Relaxed point defects in GaCuLi2Cs2S4 (Ibam)

Each is one defect in a periodic cell, named by the atoms that it adds and removes. Nearby atoms may have rearranged, and its site needn't be the most stable one. Unless it was free, the lattice is the bulk crystal's, which may come from another functional.

One S vacancy (Cs12Cu6Ga6Li12S23, charge +2), loosely relaxed in r2SCAN:
59
Lattice="0 11.5208 0 8.6519 5.7604 -7.0096 -8.6519 5.7604 -7.0096" pbc="T T T"
S -1.3 10.252 -11.887
S 1.54 18.625 -11.891
S -1.499 15.934 -11.847
Cu -2.935 11.513 -10.552
Li -2.93 14.314 -10.606
Cu 0.027 17.331 -10.587
Ga 2.869 17.29 -10.572
Li 0.019 19.975 -10.633
Li 2.882 20.188 -10.609
Li -2.884 8.741 -10.542
Ga -2.851 17.29 -10.54
Li 3.068 14.46 -10.339
Li -0.188 14.739 -10.323
Ga -0.307 11.237 -10.206
Cu 3.063 11.259 -10.154
S -4.372 10.194 -9.255
S -1.314 12.928 -9.279
S -4.187 15.927 -9.265
S 1.528 15.907 -9.277
S 4.192 18.633 -9.27
S -1.479 18.652 -9.283
S 1.344 10.165 -9.238
S 4.383 12.863 -9.231
Cs -4.327 7.222 -7.127
Cs 7.042 7.248 -7.144
Cs -7.279 10.127 -7.105
Cs 7.263 12.963 -7.06
Cs -7.095 15.766 -7.135
Cs 1.366 7.189 -7.005
Cs -4.219 12.972 -7.021
Cs 4.384 15.837 -7.008
Cs -1.541 10.051 -6.861
Cs 4.254 10.06 -6.915
Cs 1.531 12.989 -6.926
Cs -1.369 15.859 -6.944
S 1.533 4.405 -4.784
S -4.308 4.477 -4.79
S -1.528 7.122 -4.798
S 4.245 7.1 -4.821
S -4.436 10.143 -4.814
S 1.36 10.193 -4.77
S -1.362 12.872 -4.764
S 4.433 12.874 -4.785
Li -0.001 2.992 -3.498
Ga -2.86 5.779 -3.531
Cu 0.011 5.762 -3.519
Ga 2.881 5.762 -3.527
Li 0.014 8.539 -3.51
Li 2.889 8.75 -3.523
Li -2.84 8.759 -3.534
Cu -2.91 11.524 -3.503
Ga 0.003 11.532 -3.486
Cu 2.894 11.53 -3.495
Li -2.907 14.309 -3.521
Li 2.89 14.293 -3.502
S -1.554 4.429 -2.248
S 1.544 7.112 -2.243
S -1.37 10.177 -2.228
S 1.362 12.87 -2.186

One S vacancy (Cs12Cu6Ga6Li12S23, charge -2), loosely relaxed in r2SCAN:
59
Lattice="0 11.5208 0 8.6519 5.7604 -7.0096 -8.6519 5.7604 -7.0096" pbc="T T T"
S -1.21 10.224 -11.83
S -1.51 15.917 -11.822
S 1.535 18.637 -11.799
Ga 0.315 11.765 -10.67
Li -2.81 8.787 -10.597
Cu -2.703 11.526 -10.564
Cu 0.018 17.304 -10.555
Ga 2.909 17.254 -10.556
Li 0.021 8.623 -10.492
Li -2.85 14.246 -10.509
Li 2.855 14.263 -10.489
Ga -2.898 17.272 -10.534
Li 2.813 8.743 -10.423
Cu 2.694 11.494 -10.354
Li -0.114 14.57 -10.382
S -4.307 10.2 -9.267
S 1.526 15.895 -9.261
S -1.51 18.626 -9.279
S 4.307 12.847 -9.217
S -1.304 12.89 -9.234
S -4.19 15.898 -9.243
S 4.217 18.585 -9.247
S 1.329 10.077 -9.081
Cs 7.16 7.146 -7.129
Cs -7.309 10.118 -7.073
Cs -4.384 12.974 -7.116
Cs -7.155 15.845 -7.076
Cs -4.211 7.242 -7.029
Cs 1.347 7.168 -6.986
Cs 4.26 10.026 -6.996
Cs -1.484 10.196 -6.957
Cs 7.281 12.99 -7.032
Cs -1.381 15.848 -7.015
Cs 4.398 15.792 -7.002
Cs 1.439 12.879 -6.872
S -1.868 13.192 -5.098
S 1.611 9.921 -4.865
S 4.316 7.025 -4.805
S -1.549 7.093 -4.755
S -4.52 10.074 -4.842
S 4.424 12.868 -4.775
S 1.534 4.346 -4.747
S -4.447 4.558 -4.75
Ga 0.083 11.675 -3.666
Li -0.102 14.343 -3.552
Li -3.07 14.378 -3.582
Cu -0.016 5.717 -3.519
Ga 2.929 5.711 -3.528
Ga -2.955 5.781 -3.506
Li 0.029 8.622 -3.526
Li 2.975 8.654 -3.533
Li -2.934 8.768 -3.497
Cu -2.579 11.633 -3.547
Li 2.932 14.255 -3.368
Cu 2.654 11.453 -3.328
S -1.599 4.41 -2.256
S 1.533 7.053 -2.265
S -1.484 10.074 -2.202
S 1.671 13.012 -1.82

One Cu vacancy (Cs12Cu5Ga6Li12S24, charge -1), loosely relaxed in r2SCAN:
59
Lattice="0 11.5208 0 8.6519 5.7604 -7.0096 -8.6519 5.7604 -7.0096" pbc="T T T"
S -1.361 10.175 -11.81
S 1.254 12.925 -11.838
S -1.562 15.95 -11.8
S 1.529 18.639 -11.785
Li -2.884 8.761 -10.528
Li 2.886 8.887 -10.517
Cu -2.856 11.524 -10.515
Ga 0.059 11.525 -10.515
Li 2.888 14.16 -10.518
Li -2.884 14.288 -10.505
Li -0.023 14.508 -10.545
Ga -2.914 17.284 -10.516
Cu -0.008 17.284 -10.516
Ga 2.889 17.285 -10.516
Li -0.026 20.063 -10.486
S 1.254 10.122 -9.195
S -4.419 10.175 -9.232
S -1.364 12.874 -9.22
S 4.516 12.93 -9.186
S -4.252 15.927 -9.223
S 1.53 15.931 -9.248
S -1.564 18.618 -9.232
S 4.247 18.633 -9.241
Cs 4.238 10.101 -7.074
Cs 1.535 12.945 -7.077
Cs 1.352 7.212 -7.03
Cs 7.095 7.223 -7.017
Cs -7.301 10.074 -6.992
Cs -1.557 10.064 -7.005
Cs -4.231 12.975 -6.996
Cs 7.322 12.98 -7.012
Cs -1.33 15.826 -7.01
Cs 4.42 15.831 -7.027
Cs -4.414 7.185 -6.949
Cs -7.117 15.864 -6.946
S -4.136 4.357 -4.837
S 1.54 4.416 -4.793
S -1.52 7.112 -4.799
S 4.234 7.111 -4.792
S -4.405 10.174 -4.78
S 1.372 10.168 -4.8
S -1.318 12.86 -4.788
S 4.4 12.88 -4.798
Li 0.004 2.999 -3.496
Ga -2.946 5.763 -3.506
Cu -0.023 5.762 -3.506
Ga 2.886 5.764 -3.507
Li 0.004 8.526 -3.518
Li -2.856 8.744 -3.478
Li 2.886 8.749 -3.507
Cu -2.872 11.524 -3.505
Ga 0.033 11.523 -3.507
Cu 2.885 11.523 -3.506
Li -2.859 14.301 -3.535
Li 2.885 14.298 -3.506
S -1.52 4.412 -2.215
S 1.539 7.111 -2.22
S -1.317 10.186 -2.224
S 1.371 12.877 -2.213

One Ga vacancy (Cs12Cu6Ga5Li12S24, charge -3), loosely relaxed in r2SCAN:
59
Lattice="0 11.5208 0 8.6519 5.7604 -7.0096 -8.6519 5.7604 -7.0096" pbc="T T T"
S -1.423 9.951 -12.003
S 1.424 13.093 -12.003
S -1.564 15.941 -11.777
S 1.57 18.63 -11.772
Li -2.93 8.853 -10.569
Li 2.931 14.196 -10.57
Li 0.002 8.697 -10.518
Li 2.931 8.856 -10.467
Cu -1.286 11.521 -10.518
Cu 1.286 11.523 -10.518
Li -2.932 14.195 -10.466
Li -0.003 14.345 -10.522
Ga -2.926 17.283 -10.518
Cu 0.002 17.285 -10.515
Ga 2.933 17.285 -10.517
S 1.57 15.939 -9.262
S -1.564 18.625 -9.258
S -4.55 10.108 -9.199
S 4.551 12.939 -9.195
S -4.308 15.958 -9.231
S 4.313 18.608 -9.226
S 1.423 9.954 -9.033
S -1.425 13.092 -9.035
Cs -1.525 10.129 -7.141
Cs 1.523 12.916 -7.144
Cs -4.384 7.212 -6.995
Cs 1.327 7.19 -7.048
Cs -7.325 10.096 -6.977
Cs 4.269 10.075 -7.032
Cs -4.265 12.977 -7.032
Cs 7.327 12.951 -6.981
Cs 4.388 15.83 -6.994
Cs -1.324 15.854 -7.047
Cs 7.127 7.156 -6.885
Cs -7.128 15.891 -6.885
S -4.1 4.348 -4.831
S 1.517 4.411 -4.806
S -1.514 7.115 -4.804
S 4.102 7.178 -4.828
S -4.339 10.201 -4.799
S 1.317 10.171 -4.806
S 4.346 12.849 -4.795
S -1.313 12.878 -4.804
Li 0.002 3.005 -3.509
Ga -2.926 5.764 -3.509
Cu 0.002 5.763 -3.508
Ga 2.927 5.762 -3.509
Li 0.002 8.521 -3.509
Li -2.833 8.756 -3.492
Li 2.834 8.756 -3.526
Cu -2.828 11.524 -3.507
Ga 0.002 11.524 -3.509
Cu 2.83 11.523 -3.509
Li -2.833 14.292 -3.525
Li 2.835 14.29 -3.491
S -1.515 4.411 -2.214
S 1.517 7.115 -2.211
S -1.313 10.169 -2.213
S 1.316 12.876 -2.211

One Ga vacancy (Cs12Cu6Ga5Li12S24, charge -2, atomic moments summing to 0.8 μB), relaxed in r2SCAN:
59
Lattice="0 11.5208 0 8.6519 5.7604 -7.0096 -8.6519 5.7604 -7.0096" pbc="T T T"
S -1.352 9.959 -11.981
S 1.351 13.081 -11.987
S -1.556 15.946 -11.79
S 1.563 18.628 -11.781
Li -2.915 8.832 -10.551
Li 2.915 14.212 -10.558
Li 2.915 8.834 -10.478
Cu -1.196 11.523 -10.517
Cu 1.183 11.523 -10.518
Li -2.915 14.215 -10.485
Li 0.001 14.455 -10.521
Ga -2.907 17.284 -10.518
Cu 0.003 17.284 -10.517
Ga 2.917 17.283 -10.518
Li 0.002 20.112 -10.515
S 1.562 15.939 -9.254
S -4.502 10.105 -9.188
S 4.504 12.942 -9.189
S -4.278 15.947 -9.242
S -1.556 18.622 -9.246
S 4.281 18.617 -9.231
S -1.352 13.087 -9.055
S 1.351 9.965 -9.049
Cs -1.535 10.099 -7.056
Cs 1.537 12.947 -7.06
Cs -4.397 7.212 -6.997
Cs 1.349 7.19 -7.012
Cs 7.117 7.187 -6.97
Cs -7.303 10.096 -7.014
Cs 4.255 10.075 -7.029
Cs -4.249 12.974 -7.032
Cs 7.305 12.953 -7.021
Cs 4.404 15.833 -6.995
Cs -7.114 15.861 -6.967
Cs -1.347 15.853 -7.006
S -4.148 4.344 -4.838
S 1.54 4.42 -4.779
S -1.537 7.106 -4.778
S 4.15 7.182 -4.839
S -4.37 10.189 -4.796
S 1.33 10.175 -4.8
S -1.327 12.873 -4.8
S 4.375 12.861 -4.785
Li 0.001 3.006 -3.509
Ga -2.974 5.763 -3.509
Cu 0.001 5.762 -3.508
Ga 2.977 5.763 -3.509
Li 0.001 8.52 -3.508
Li 2.857 8.748 -3.538
Li -2.856 8.751 -3.483
Cu -2.855 11.524 -3.508
Ga 0 11.524 -3.509
Cu 2.855 11.524 -3.509
Li -2.856 14.296 -3.534
Li 2.857 14.299 -3.479
S -1.538 4.419 -2.24
S 1.54 7.105 -2.238
S -1.327 10.174 -2.218
S 1.33 12.872 -2.217

One interstitial S atom (Cs12Cu6Ga6Li12S25, charge -2), loosely relaxed in r2SCAN:
61
Lattice="0 11.5208 0 8.6519 5.7604 -7.0096 -8.6519 5.7604 -7.0096" pbc="T T T"
S 0.971 13.487 -11.956
S -1.447 10.254 -11.834
S -1.602 16.038 -11.768
S 1.578 18.524 -11.814
S 2.062 10.532 -11.707
Ga 0.222 11.61 -10.785
Li 3.134 20.255 -10.77
Li 0.311 8.85 -10.633
Li 2.743 14.239 -10.57
Li -2.838 8.813 -10.536
Cu -2.908 11.562 -10.526
Li -2.871 14.298 -10.533
Ga 2.898 17.226 -10.514
Ga -2.931 17.362 -10.504
Cu -0.002 17.396 -10.516
Li -0.148 14.677 -10.408
Cu 2.76 11.394 -9.751
S -4.443 10.163 -9.251
S 4.471 12.707 -9.337
S -1.366 12.863 -9.295
S -1.553 18.693 -9.27
S -4.249 15.945 -9.244
S 1.565 15.957 -9.166
S 4.26 18.595 -9.236
S 1.128 10.244 -8.693
Cs -7.276 15.661 -7.551
Cs -1.228 15.895 -7.212
Cs 1.349 7.253 -7.064
Cs -7.237 10.144 -7.079
Cs 7.087 7.202 -7.026
Cs -1.712 10.006 -7.038
Cs -4.194 12.968 -7.045
Cs 4.402 15.814 -7.025
Cs 4.249 10.052 -6.936
Cs 1.426 13.01 -6.929
Cs 7.284 12.972 -6.939
Cs -4.671 6.911 -6.666
S -3.549 15.584 -4.955
S 1.53 4.399 -4.821
S -1.473 7.091 -4.841
S 4.199 7.131 -4.834
S -4.43 10.1 -4.8
S -1.335 12.777 -4.784
S 4.37 12.933 -4.82
S 1.378 10.128 -4.744
Ga -2.741 5.591 -3.581
Ga 2.905 5.732 -3.559
Li -0.006 8.485 -3.572
Li -2.904 8.65 -3.592
Li 0.012 2.972 -3.528
Cu -0.032 5.724 -3.525
Li 2.907 8.726 -3.531
Cu -2.947 11.455 -3.537
Ga -0.013 11.465 -3.53
Cu 2.92 11.54 -3.537
Li 2.881 14.296 -3.496
Li -2.694 14.156 -3.374
S 1.539 7.061 -2.299
S -1.431 10.104 -2.297
S 1.334 12.848 -2.264
S -1.414 4.378 -2.109

One interstitial S atom (Cs12Cu6Ga6Li12S25, charge -1, atomic moments summing to 0.7 μB), loosely relaxed in r2SCAN:
61
Lattice="0 11.5208 0 8.6519 5.7604 -7.0096 -8.6519 5.7604 -7.0096" pbc="T T T"
S 0.88 13.486 -12.27
S -1.54 10.248 -11.988
S 1.568 18.589 -11.802
S -1.558 16.058 -11.739
S 1.732 10.646 -11.206
Ga -0.132 11.851 -11.091
Li 2.713 14.17 -10.712
Li -2.866 8.815 -10.558
Cu -2.904 11.551 -10.565
Ga 2.889 17.202 -10.567
Li 2.979 8.702 -10.487
Li 0.193 8.767 -10.493
Li -2.855 14.314 -10.516
Li -0.081 14.675 -10.524
Ga -2.895 17.378 -10.483
Cu 0.024 17.381 -10.502
Cu 2.847 11.36 -9.502
S -1.268 12.819 -9.335
S 4.472 12.791 -9.308
S 1.554 15.878 -9.253
S 4.282 18.506 -9.293
S -4.4 10.188 -9.232
S -4.223 15.953 -9.234
S -1.521 18.732 -9.247
S 1.609 9.841 -8.5
Cs 6.993 7.193 -7.261
Cs -7.175 15.757 -7.293
Cs -7.261 10.26 -7.159
Cs -1.512 10.028 -7.06
Cs -1.286 15.842 -7.137
Cs 4.353 15.778 -7.083
Cs 1.398 7.02 -6.961
Cs -4.198 12.943 -7.011
Cs 7.294 12.976 -6.985
Cs -4.537 7.089 -6.885
Cs 1.474 12.976 -6.905
Cs 4.437 10.016 -6.79
S -3.861 4.172 -4.941
S -4.425 10.087 -4.859
S 1.552 4.38 -4.763
S -1.505 7.075 -4.844
S 4.226 7.132 -4.798
S 1.395 10.141 -4.777
S -1.318 12.798 -4.812
S 4.391 12.932 -4.787
Ga -2.822 5.624 -3.605
Li 0.007 8.494 -3.586
Li -2.885 8.685 -3.609
Cu -2.892 11.421 -3.58
Li 0.008 2.961 -3.519
Cu -0.016 5.737 -3.525
Ga 2.907 5.758 -3.518
Li 2.906 8.75 -3.513
Ga 0.021 11.466 -3.539
Cu 2.911 11.529 -3.52
Li -2.793 14.186 -3.509
Li 2.896 14.299 -3.472
S 1.536 7.125 -2.283
S -1.36 10.09 -2.306
S 1.344 12.845 -2.259
S -1.476 4.391 -2.197

One interstitial S atom (Cs12Cu6Ga6Li12S25, charge -3, atomic moments summing to 0.6 μB), loosely relaxed in r2SCAN:
61
Lattice="0 11.5208 0 8.6519 5.7604 -7.0096 -8.6519 5.7604 -7.0096" pbc="T T T"
S 0.926 13.629 -12.24
S -1.383 10.324 -11.799
S 2.155 10.56 -11.767
S 1.548 18.547 -11.775
S -1.626 16.062 -11.743
Ga 0.414 11.813 -10.938
Li 2.668 14.165 -10.671
Li -2.803 8.854 -10.552
Li 0.414 8.997 -10.602
Li 3.028 8.814 -10.473
Cu -2.77 11.641 -10.473
Li -2.926 14.355 -10.476
Li -0.172 14.616 -10.463
Ga 2.884 17.201 -10.536
Ga -2.965 17.377 -10.482
Cu -0.027 17.396 -10.516
Cu 2.603 11.374 -9.702
S 4.396 12.702 -9.355
S -4.413 10.174 -9.255
S 1.561 15.88 -9.222
S -4.321 15.976 -9.242
S 4.282 18.498 -9.237
S -1.595 18.691 -9.242
S -1.529 13.056 -9.132
S 1.553 9.747 -8.543
Cs -7.333 15.657 -7.58
Cs -1.525 10.065 -7.16
Cs -1.257 15.874 -7.201
Cs 7.02 7.161 -7.069
Cs -7.194 10.261 -7.142
Cs 1.364 7.039 -6.97
Cs 1.36 12.89 -7.037
Cs -4.244 12.998 -6.983
Cs 4.387 15.765 -7.027
Cs 4.341 10.05 -6.904
Cs 7.276 12.991 -6.908
Cs -4.621 6.947 -6.728
S -3.535 4.05 -4.92
S 1.534 4.358 -4.777
S -1.496 7.096 -4.821
S 4.22 7.118 -4.827
S -4.431 10.09 -4.848
S 1.358 10.132 -4.759
S -1.335 12.773 -4.783
S 4.355 12.954 -4.818
Ga -2.778 5.597 -3.556
Ga 2.932 5.732 -3.558
Li -0.027 8.496 -3.595
Li -2.951 8.638 -3.594
Li 2.894 8.737 -3.564
Cu -2.94 11.411 -3.564
Li -0.01 2.96 -3.517
Cu -0.048 5.725 -3.523
Ga -0.019 11.456 -3.529
Cu 2.88 11.563 -3.547
Li 2.88 14.291 -3.468
Li -2.717 14.126 -3.36
S 1.536 7.089 -2.341
S -1.444 10.075 -2.304
S 1.306 12.849 -2.251
S -1.416 4.395 -2.086

One interstitial Cs atom (Cs13Cu6Ga6Li12S24, charge +1), relaxed in r2SCAN:
61
Lattice="0 11.5208 0 8.6519 5.7604 -7.0096 -8.6519 5.7604 -7.0096" pbc="T T T"
S 1.497 18.666 -11.87
S 1.348 12.886 -11.846
S -1.591 15.896 -11.782
S -1.326 10.225 -11.724
Ga 2.882 17.324 -10.654
Li 2.878 8.817 -10.629
Cu 2.887 11.547 -10.598
Li 2.887 14.309 -10.586
Li -0.016 14.507 -10.593
Cu -0.058 17.317 -10.586
Li -2.885 8.772 -10.459
Ga 0.04 11.581 -10.491
Ga -2.903 17.269 -10.489
Li 0.007 20.087 -10.545
Cu -2.84 11.556 -10.442
Li -2.861 14.349 -10.373
S 4.268 18.737 -9.472
S 1.487 15.958 -9.423
S 1.395 10.214 -9.262
S 4.386 12.852 -9.295
S -1.544 18.656 -9.266
S -4.387 10.195 -9.173
S -1.292 12.925 -9.194
S -4.234 15.98 -9.147
Cs -4.35 7.213 -7.019
Cs 7.092 7.227 -7.014
Cs 0.721 7.845 -7.018
Cs -7.147 9.924 -7.011
Cs 4.217 10.09 -7.007
Cs -1.727 10.357 -7.006
Cs 7.682 12.482 -7.022
Cs 1.563 13 -7.018
Cs -4.292 13.085 -7.017
Cs 5.381 14.893 -7.006
Cs -7.166 15.88 -7.009
Cs -1.312 15.865 -7.009
Cs 3.14 17.142 -7.009
S -4.231 4.463 -4.888
S -4.388 10.199 -4.851
S -1.546 7.14 -4.763
S 1.393 10.21 -4.778
S -1.285 12.926 -4.827
S 4.381 12.849 -4.721
S 1.485 4.435 -4.604
S 4.269 7.214 -4.557
Li -2.861 14.35 -3.655
Li -2.885 8.772 -3.563
Cu -2.837 11.555 -3.577
Ga -2.905 5.752 -3.541
Li 0.011 8.566 -3.488
Ga 0.046 11.579 -3.535
Li -0.016 2.986 -3.43
Cu -0.06 5.798 -3.448
Ga 2.885 5.799 -3.375
Li 2.878 8.813 -3.407
Cu 2.868 11.537 -3.428
Li 2.884 14.307 -3.434
S -1.319 10.221 -2.301
S -1.596 4.375 -2.248
S 1.501 7.142 -2.162
S 1.346 12.885 -2.171

One interstitial Li atom (Cs12Cu6Ga6Li13S24, charge +1), loosely relaxed in r2SCAN:
61
Lattice="0 11.5208 0 8.6519 5.7604 -7.0096 -8.6519 5.7604 -7.0096" pbc="T T T"
S -1.355 10.18 -11.883
S 1.23 12.961 -11.945
S 1.556 18.642 -11.865
S -1.499 15.954 -11.821
Li 2.878 11.515 -11.385
Li -0.031 20.019 -10.674
Li -2.882 8.769 -10.584
Cu -2.868 11.524 -10.553
Ga -0.073 11.598 -10.64
Li 2.831 14.345 -10.598
Ga -2.868 17.303 -10.566
Cu 0.043 17.298 -10.562
Ga 2.886 17.282 -10.564
Li 2.943 20.221 -10.594
Li -2.872 14.296 -10.539
Li -0.019 14.552 -10.533
S 1.293 10.172 -9.353
S -4.4 10.175 -9.282
S -1.342 12.882 -9.258
S 4.468 12.865 -9.341
S -4.229 15.947 -9.297
S 1.545 15.931 -9.269
S 4.225 18.631 -9.265
S -1.504 18.66 -9.305
Cu 2.883 11.523 -9.059
Cs -4.367 7.267 -7.208
Cs -7.17 15.781 -7.207
Cs 1.365 7.204 -7.054
Cs 7.12 7.184 -7.125
Cs -7.298 10.09 -7.075
Cs -1.52 10.087 -7.051
Cs -4.237 12.954 -7.078
Cs 7.288 12.956 -7.057
Cs 4.404 15.835 -7.054
Cs -1.355 15.863 -7.122
Cs 4.357 9.94 -6.805
Cs 1.415 13.107 -6.809
S -4.113 4.324 -4.937
S -1.528 7.104 -4.873
S -4.436 10.165 -4.86
S 1.519 4.429 -4.809
S 4.248 7.095 -4.806
S 1.355 10.164 -4.842
S -1.382 12.852 -4.809
S 4.416 12.881 -4.839
Li -2.855 8.782 -3.662
Ga -2.814 5.69 -3.626
Li 0.001 8.514 -3.575
Ga -0.014 11.499 -3.554
Cu 2.884 11.523 -3.563
Li -0.011 2.988 -3.529
Cu -0.012 5.76 -3.543
Ga 2.884 5.761 -3.531
Li 2.881 8.74 -3.542
Cu -2.927 11.507 -3.549
Li -2.864 14.252 -3.522
Li 2.888 14.306 -3.542
S -1.543 4.401 -2.253
S 1.518 7.108 -2.271
S -1.38 10.141 -2.297
S 1.349 12.858 -2.287

One interstitial Cu atom (Cs12Cu7Ga6Li12S24, charge +1), loosely relaxed in r2SCAN:
61
Lattice="0 11.5208 0 8.6519 5.7604 -7.0096 -8.6519 5.7604 -7.0096" pbc="T T T"
S -1.349 10.167 -11.87
S 1.253 12.895 -11.906
S 1.561 18.649 -11.858
S -1.485 15.926 -11.822
Li -2.874 8.759 -10.577
Li 2.884 8.75 -10.56
Cu -2.866 11.523 -10.561
Ga -0.073 11.522 -10.561
Li 2.885 14.291 -10.562
Ga -2.851 17.281 -10.563
Cu 0.061 17.283 -10.563
Ga 2.887 17.282 -10.561
Li -0.016 20.021 -10.642
Li -2.874 14.285 -10.549
Li -0.016 14.545 -10.483
Cu 2.88 11.525 -9.355
S -4.404 10.184 -9.295
S -1.35 12.878 -9.253
S -4.223 15.934 -9.295
S 1.561 15.915 -9.264
S -1.487 18.638 -9.305
S 4.21 18.648 -9.26
S 1.249 10.148 -9.216
S 4.514 12.891 -9.214
Cs -4.327 7.302 -7.277
Cs -7.208 15.742 -7.273
Cs 7.113 7.189 -7.099
Cs -7.286 10.084 -7.071
Cs -4.247 12.963 -7.073
Cs -1.345 15.856 -7.098
Cs 1.365 7.199 -7.04
Cs -1.539 10.094 -7.012
Cs 7.307 12.948 -7.016
Cs 4.406 15.84 -7.04
Cs 4.323 9.982 -6.839
Cs 1.444 13.062 -6.842
S -4.135 4.393 -4.898
S -1.534 7.118 -4.861
S -4.442 10.157 -4.854
S 1.52 4.424 -4.821
Cu -5.768 5.761 -4.764
S 4.249 7.1 -4.821
S 1.339 10.177 -4.82
S -1.398 12.878 -4.809
S 4.431 12.869 -4.819
Ga -2.812 5.764 -3.553
Cu -0.016 5.76 -3.552
Ga 2.884 5.763 -3.553
Li -0.009 8.524 -3.568
Li 2.884 8.74 -3.555
Li -2.87 8.782 -3.633
Cu -2.948 11.52 -3.552
Ga -0.032 11.523 -3.553
Cu 2.885 11.521 -3.553
Li 2.885 14.304 -3.553
Li -0.009 2.998 -3.538
Li -2.868 14.258 -3.471
S 1.52 7.099 -2.283
S -1.396 10.164 -2.298
S 1.342 12.867 -2.285
S -1.536 4.405 -2.248

One interstitial Ga atom (Cs12Cu6Ga7Li12S24, charge +3), relaxed in r2SCAN:
61
Lattice="0 11.5208 0 8.6519 5.7604 -7.0096 -8.6519 5.7604 -7.0096" pbc="T T T"
S -0.469 9.95 -11.914
S -1.477 15.951 -11.798
S 1.504 12.983 -11.705
S 1.392 18.542 -11.704
Ga 1.753 20.742 -11.371
Cu 3.375 11.88 -10.841
Li -2.847 14.323 -10.575
Ga -2.908 17.267 -10.55
Li -2.978 8.659 -10.45
Ga 0.181 11.619 -10.485
Li 2.871 14.496 -10.456
Li 0.047 14.57 -10.494
Ga 2.938 17.351 -10.409
Cu -0.137 17.226 -10.323
Cu -3.117 11.758 -10.154
Li -0.181 8.352 -10.112
Li 3.804 9.466 -9.597
S -4.456 10.137 -9.288
S -1.32 12.773 -9.295
S -4.255 15.893 -9.346
S 1.453 10.035 -9.191
S 4.393 13.001 -9.171
S 1.524 16.034 -9.166
S 4.308 18.692 -9.199
S -1.683 18.569 -9.099
Cs -7.133 15.853 -7.687
Cs -4.523 7.21 -7.139
Cs -7.342 10.034 -7.075
Cs -4.379 12.926 -7.065
Cs 7.191 7.138 -7.01
Cs 1.362 7.195 -6.95
Cs -1.606 10.056 -6.99
Cs 1.518 12.98 -6.996
Cs 7.302 12.962 -7.019
Cs -1.448 15.773 -7.044
Cs 4.412 15.861 -7.002
Cs 4.297 10.063 -6.666
S -4.849 4.212 -4.957
S 1.448 4.405 -4.859
S -1.645 7.09 -4.893
S -1.4 12.848 -4.948
S 4.256 7.046 -4.781
S 1.322 10.171 -4.831
S -4.493 10.261 -4.804
S 4.445 12.9 -4.825
Li -2.927 14.15 -3.755
Ga 2.807 5.71 -3.571
Cu -0.086 5.756 -3.628
Li -0.064 8.532 -3.599
Li 2.852 8.689 -3.582
Li -2.94 8.858 -3.609
Cu -2.886 11.533 -3.58
Ga -0.07 11.534 -3.615
Cu 2.867 11.555 -3.609
Li 2.816 14.296 -3.611
Li -0.079 14.491 -3.635
Ga -2.796 6.022 -3.341
S -1.805 4.307 -2.376
S 1.281 12.913 -2.364
S 1.422 7.03 -2.319
S -1.416 10.178 -2.319

One interstitial Ga atom (Cs12Cu6Ga7Li12S24, charge +1), loosely relaxed in r2SCAN:
61
Lattice="0 11.5208 0 8.6519 5.7604 -7.0096 -8.6519 5.7604 -7.0096" pbc="T T T"
Ga 1.735 10.158 -11.88
S -1.457 15.939 -11.8
S -1.387 10.206 -11.691
S 1.344 12.85 -11.623
S 1.564 18.617 -11.647
Li -2.882 14.303 -10.57
Ga -2.835 17.294 -10.553
Li -2.914 8.744 -10.45
Cu -2.961 11.532 -10.461
Ga -0.176 11.616 -10.357
Li 2.898 14.32 -10.412
Li -0.018 14.562 -10.408
Ga 2.91 17.224 -10.431
Cu 0.013 17.263 -10.433
Li -0.061 20.011 -10.431
Li 3.004 8.587 -10.255
Cu 3.016 11.62 -10.262
S -4.222 15.932 -9.351
S -4.463 10.161 -9.222
S 1.331 10.218 -9.207
S -1.555 18.615 -9.18
S -1.463 12.943 -9.116
S 4.512 12.918 -9.13
S 1.543 15.913 -9.141
S 4.303 18.543 -9.129
Cs -7.167 15.748 -7.903
Cs -4.504 7.127 -7.025
Cs 7.215 7.148 -7.01
Cs 1.356 7.202 -7.001
Cs -7.293 10.082 -7.021
Cs -1.612 10.057 -6.988
Cs 4.324 10.071 -6.959
Cs -4.36 13.011 -6.978
Cs 1.526 13.006 -6.975
Cs 7.383 13.02 -6.954
Cs -1.416 15.837 -7
Cs 4.454 15.807 -6.981
S 1.531 4.408 -4.87
S 1.336 10.197 -4.858
S -1.437 12.907 -4.863
S -1.588 7.078 -4.846
S 4.269 7.087 -4.842
S -4.483 10.135 -4.809
S 4.481 12.895 -4.828
S -4.237 4.402 -4.622
Li -0.047 8.507 -3.651
Li 2.912 8.717 -3.662
Cu 2.918 11.567 -3.668
Li -0.009 3.018 -3.585
Cu -0.036 5.731 -3.592
Ga 2.898 5.721 -3.585
Li -2.917 8.738 -3.582
Cu -2.956 11.515 -3.595
Ga -0.066 11.566 -3.641
Li 2.885 14.31 -3.578
Ga -2.812 5.785 -3.417
Li -2.841 14.255 -3.405
S 1.51 7.052 -2.371
S -1.419 10.18 -2.38
S 1.325 12.907 -2.375
S -1.479 4.403 -2.19
